Relaxed surfaces of TaAg3Te4 (I-42m)

Miller indices refer to the conventional cell with roughly a = 6.4 Å, c = 12.6 Å. A slab's termination, or an adsorbate's site, needn't be the most stable one. Unless it was free, the lattice is the bulk crystal's, which may come from another functional.

A (001) slab (12 Ag, 4 Ta and 16 Te atoms), relaxed in r2SCAN with the first 12 atoms held:
32
Lattice="9.0758 0 0 0 9.0758 0 0 0 27.4199" pbc="T T F"
Te 2.151 0 12.086
Te 6.925 0 12.086
Te 2.387 4.538 12.086
Te 6.689 4.538 12.086
Ag 2.269 2.269 13.71
Ag 6.807 2.269 13.71
Ag 2.269 6.807 13.71
Ag 6.807 6.807 13.71
Te 4.538 2.151 15.334
Te 0 2.387 15.334
Te 0 6.689 15.334
Te 4.538 6.925 15.334
Te 0.19 2.083 8.951
Te 4.348 2.455 8.951
Te 4.348 6.621 8.951
Te 0.19 6.993 8.951
Ag 6.807 2.269 10.188
Ag 6.807 6.807 10.188
Ag 4.487 0 10.448
Ag 0.051 4.538 10.448
Ta 0.026 0 10.516
Ta 4.512 4.538 10.516
Ta 4.52 0 16.92
Ta 0.018 4.538 16.92
Ag 0.218 0 16.969
Ag 4.32 4.538 16.969
Ag 2.269 2.269 17.132
Ag 2.269 6.807 17.132
Te 6.694 0 18.212
Te 6.92 4.538 18.212
Te 2.548 0 18.729
Te 1.99 4.538 18.729

A (001) slab (6 Ag, 2 Ta and 8 Te atoms), relaxed in r2SCAN with the first 8 atoms held:
16
Lattice="6.4175 0 0 0 6.4175 0 0 0 25.7958" pbc="T T F"
Ta 0 0 10.58
Ag 3.209 3.209 10.58
Te 1.521 1.521 12.086
Te 4.896 4.896 12.086
Ag 3.209 0 13.71
Ag 0 3.209 13.71
Te 4.73 1.688 15.334
Te 1.688 4.73 15.334
Ag 3.209 0 7.765
Ag 0 3.209 7.765
Te 4.866 1.551 9.041
Te 1.551 4.866 9.041
Ag 0 0 16.922
Ta 3.209 3.209 16.882
Te 1.718 1.718 18.342
Te 4.699 4.699 18.342

A (101) slab (18 Ag, 6 Ta and 24 Te atoms), relaxed in r2SCAN with the first 26 atoms held:
48
Lattice="7.7317 0 0 -2.405 11.6775 0 0 0 32.0329" pbc="T T F"
Ag 1.202 2.978 11.733
Ag 3.866 8.817 11.733
Te -0.043 5.402 12.346
Te 2.62 11.24 12.346
Ag 5.068 4.742 13.161
Ag 0 10.581 13.161
Te 1.186 1.314 13.976
Te 3.849 7.153 13.976
Ag 6.271 0.666 14.589
Ag 1.202 6.505 14.589
Te 4.887 2.97 15.35
Te -0.182 8.808 15.35
Ta 2.405 2.43 16.016
Ta 5.068 8.269 16.016
Te 1.186 4.658 16.683
Te 3.849 10.497 16.683
Ag 6.271 4.193 17.444
Ag 1.202 10.032 17.444
Te 2.362 0.778 18.057
Te 5.025 6.616 18.057
Ag 7.473 0.118 18.872
Ag 2.405 5.957 18.872
Te 6.254 2.529 19.687
Te 1.186 8.368 19.687
Ag 3.607 1.881 20.3
Ag -1.461 7.72 20.3
Te 3.931 0.339 8.13
Te -1.089 6.12 8.367
Te -0.285 1.949 9.534
Te 2.604 7.434 9.475
Ag 1.577 9.942 9.982
Ag 1.934 0.385 10.106
Ta 5.062 1.277 10.289
Ta 0.118 7.163 10.346
Ag 4.966 6.123 10.609
Te 3.797 3.507 10.921
Te -1.243 9.403 10.92
Te 2.359 4.242 21.127
Te 4.939 10.039 21.104
Ag 1.036 0.843 21.479
Ag 3.771 6.798 21.562
Ta -0.207 3.74 21.693
Ta 2.41 9.57 21.745
Ag 0.899 6.708 22.033
Te 3.629 0.074 22.474
Te 6.144 5.781 22.669
Te -0.192 2.107 23.639
Te 2.498 8.059 23.859

A (110) slab (9 Ag, 3 Ta and 12 Te atoms), relaxed in r2SCAN with the first 12 atoms held:
24
Lattice="7.7317 0 0 -2.405 7.3482 0 0 0 28.5137" pbc="T T F"
Te -1.186 6.464 11.87
Ag 3.866 0 11.988
Ag -1.202 3.674 11.988
Te 3.883 2.79 12.106
Ag 0 0 14.257
Te 0.182 2.816 14.257
Ta 2.663 3.674 14.257
Te 2.707 6.3 14.257
Te 3.883 2.79 16.408
Ag 3.866 0 16.526
Ag -1.202 3.674 16.526
Te -1.186 6.464 16.644
Te -1.561 6.654 7.48
Ag -1.09 4.895 9.428
Te 2.641 6.929 9.477
Ta 7.615 0.122 9.724
Te 0.423 2.692 9.727
Ag 2.232 4.701 11.053
Ag 2.232 4.701 17.461
Ta 7.615 0.122 18.79
Te 0.423 2.692 18.787
Te 2.641 6.929 19.037
Ag -1.09 4.895 19.086
Te -1.561 6.654 21.034
